Relaxed structures: P63/mmc Ti(0001) on I-42d CuGaS2(110)

11 cells of Ti(0001) on 2 of CuGaS2(110), with [5-4-10] along [1-10]; the film is strained by +0.8% and −4.8% in the plane and +0.9% along its normal. The learned potential PET-MAD placed the film on the substrate, for up to three pairs of terminations. DFT then relaxed up to 6 Å on each side of the interface, with the rest of the substrate held and the rest of the film rigid, and the same atoms of each slab alone.

The interface (Cu24Ga24S48Ti55), relaxed in r2SCAN+rVV10:
151
Lattice="4.3727 6.0972 0 -8.5019 6.0972 0 0 0 46.08" pbc="T T F"
S -3.189 2.337 6.906
S -5.254 8.434 6.906
S -7.486 5.406 7.23
S -1.048 5.406 7.23
Cu -1.369 3.237 7.759
Ga -5.573 6.471 7.751
Ga 0.864 6.471 7.751
Cu -3.434 9.334 7.759
Cu -6.149 8.968 8.927
Cu 0.289 8.968 8.927
S 0.088 2.283 9.138
S -4.242 5.25 9.105
S 2.195 5.25 9.105
Ga -2.126 6.092 9.103
Ga 4.312 6.092 9.103
S -1.976 8.38 9.138
S -3.174 2.287 10.972
Ga -1.013 3.061 10.982
S -7.455 5.346 10.989
S -1.018 5.346 10.989
Cu -5.294 6.093 10.967
Cu 1.143 6.093 10.967
S -5.239 8.384 10.972
Ga -3.078 9.158 10.982
Cu 0 0 12.858
S 0.029 2.285 12.86
Ga -4.251 3.049 12.858
Ga 2.186 3.049 12.858
S -4.22 5.337 12.856
S 2.218 5.337 12.856
Cu -2.065 6.097 12.858
S -2.035 8.382 12.86
S -3.187 2.288 14.735
Cu -1.032 3.049 14.734
S -1.003 5.334 14.732
Ga -5.283 6.097 14.734
Ga 1.154 6.097 14.734
S -5.252 8.385 14.735
Cu -3.097 9.146 14.734
S -3.067 11.431 14.732
Ga 0 0 16.61
S 0.031 2.288 16.608
Cu -4.251 3.049 16.61
Cu 2.186 3.049 16.61
S -4.221 5.334 16.611
S 2.216 5.334 16.611
Ga -2.065 6.097 16.61
S -2.033 8.385 16.608
Ga -1.032 3.049 18.485
S -7.438 5.337 18.487
S -1.001 5.337 18.487
Cu -5.283 6.097 18.485
Cu 1.154 6.097 18.485
S -5.254 8.382 18.484
S 1.183 8.382 18.484
Ga -3.097 9.146 18.485
Cu 0 0 20.361
S 0.029 2.285 20.363
Ga -4.251 3.049 20.361
Ga 2.186 3.049 20.361
S -4.22 5.337 20.359
S 2.218 5.337 20.359
Cu -2.065 6.097 20.361
S -2.035 8.382 20.363
S -3.187 2.288 22.239
Cu -1.032 3.049 22.237
S -1.003 5.334 22.235
Ga -5.283 6.097 22.237
Ga 1.154 6.097 22.237
S -5.252 8.385 22.239
Cu -3.097 9.146 22.237
S -3.067 11.431 22.235
Cu -4.317 3.115 24.012
S 0.081 2.266 24.09
Cu 2.207 3.098 24.108
S -4.264 5.367 24.139
Ga -2.087 6.055 24.115
S -2.034 8.348 24.109
Ga -4.124 12.188 24.098
S 2.207 5.374 24.167
Ga -1.092 2.876 25.942
S -0.953 5.187 25.887
S 1.072 8.442 25.868
S -7.41 5.361 25.958
Cu -5.279 6.208 26.034
Cu 1.112 6.165 26.028
S -5.233 8.484 26.006
Ga -3.06 9.162 25.974
S -4.004 5.75 27.915
Cu -4.25 11.588 27.895
S -0.514 1.85 27.985
Ga -3.536 3.258 27.954
Cu -1.704 5.229 28.018
S -2.152 8.914 28.115
Ga -5.474 9.14 28.197
S 1.193 5.833 28.318
Ti 0.092 3.537 29.719
Ti -2.316 1.698 29.841
Ti -5.48 5.629 29.803
Ti -3.141 7.252 29.753
Ti 0.411 0.709 30.017
Ti 2.553 4.965 30.04
Ti -3.445 10.012 29.961
Ti -2.82 4.536 30.126
Ti -0.36 6.143 30.106
Ti -0.732 8.838 30.101
Ti -5.745 8.345 30.498
Ti -1.511 3.233 32.12
Ti 0.855 4.822 32.239
Ti -6.958 5.49 32.181
Ti -2.382 8.706 32.236
Ti -4.391 4.307 32.321
Ti -1.883 6.042 32.3
Ti 3.117 6.551 32.279
Ti -4.514 6.938 32.311
Ti 0.529 7.678 32.255
Ti 0.99 2.136 32.358
Ti -4.921 9.955 32.421
Ti 0.36 0.574 34.646
Ti 0.007 3.345 34.646
Ti -2.709 4.454 34.646
Ti 2.37 5.008 34.646
Ti -5.426 5.562 34.646
Ti -0.346 6.117 34.646
Ti -3.063 7.225 34.646
Ti 2.016 7.779 34.646
Ti -5.779 8.334 34.646
Ti -0.7 8.888 34.646
Ti -3.416 9.997 34.646
Ti 1.183 2.094 37.019
Ti -1.533 3.203 37.019
Ti -4.25 4.311 37.019
Ti 0.83 4.865 37.019
Ti -6.966 5.42 37.019
Ti -1.887 5.974 37.019
Ti 3.192 6.528 37.019
Ti -4.603 7.083 37.019
Ti 0.476 7.637 37.019
Ti -2.24 8.745 37.019
Ti -4.956 9.854 37.019
Ti 0.414 0.59 39.216
Ti -2.302 1.699 39.216
Ti 0.061 3.362 39.216
Ti -2.655 4.47 39.216
Ti 2.424 5.025 39.216
Ti -5.371 5.579 39.216
Ti -0.292 6.133 39.216
Ti -3.009 7.242 39.216
Ti -5.725 8.35 39.216
Ti -0.646 8.905 39.216
Ti -3.362 10.013 39.216

The strained slab of P63/mmc Ti(0001) alone (Ti55), relaxed in r2SCAN+rVV10:
55
Lattice="4.3727 6.0972 0 -8.5019 6.0972 0 0 0 22.4" pbc="T T F"
Ti 0.4 0.591 6.625
Ti -2.316 1.698 6.623
Ti 0.048 3.362 6.621
Ti -2.669 4.47 6.626
Ti 2.409 5.025 6.624
Ti -5.385 5.579 6.622
Ti -0.309 6.135 6.623
Ti -3.022 7.242 6.621
Ti -5.739 8.351 6.622
Ti -0.659 8.905 6.621
Ti -3.376 10.014 6.627
Ti 1.194 2.101 8.81
Ti -1.522 3.207 8.809
Ti -4.241 4.317 8.81
Ti 0.838 4.872 8.809
Ti -6.954 5.427 8.811
Ti -1.877 5.981 8.811
Ti 3.203 6.534 8.811
Ti -4.592 7.088 8.808
Ti 0.488 7.644 8.809
Ti -2.228 8.75 8.809
Ti -4.947 9.86 8.811
Ti 0.37 0.573 11.201
Ti 0.017 3.344 11.201
Ti -2.7 4.453 11.201
Ti 2.38 5.007 11.201
Ti -5.416 5.561 11.201
Ti -0.337 6.116 11.201
Ti -3.053 7.224 11.201
Ti 2.026 7.779 11.201
Ti -5.769 8.333 11.201
Ti -0.69 8.887 11.201
Ti -3.406 9.996 11.201
Ti 1.193 2.093 13.573
Ti -1.524 3.202 13.573
Ti -4.24 4.31 13.573
Ti 0.839 4.865 13.573
Ti -6.956 5.419 13.573
Ti -1.877 5.973 13.573
Ti 3.202 6.527 13.573
Ti -4.593 7.082 13.573
Ti 0.486 7.636 13.573
Ti -2.23 8.745 13.573
Ti -4.946 9.853 13.573
Ti 0.424 0.59 15.771
Ti -2.292 1.698 15.771
Ti 0.071 3.361 15.771
Ti -2.645 4.47 15.771
Ti 2.434 5.024 15.771
Ti -5.362 5.578 15.771
Ti -0.282 6.133 15.771
Ti -2.999 7.241 15.771
Ti -5.715 8.35 15.771
Ti -0.636 8.904 15.771
Ti -3.352 10.012 15.771
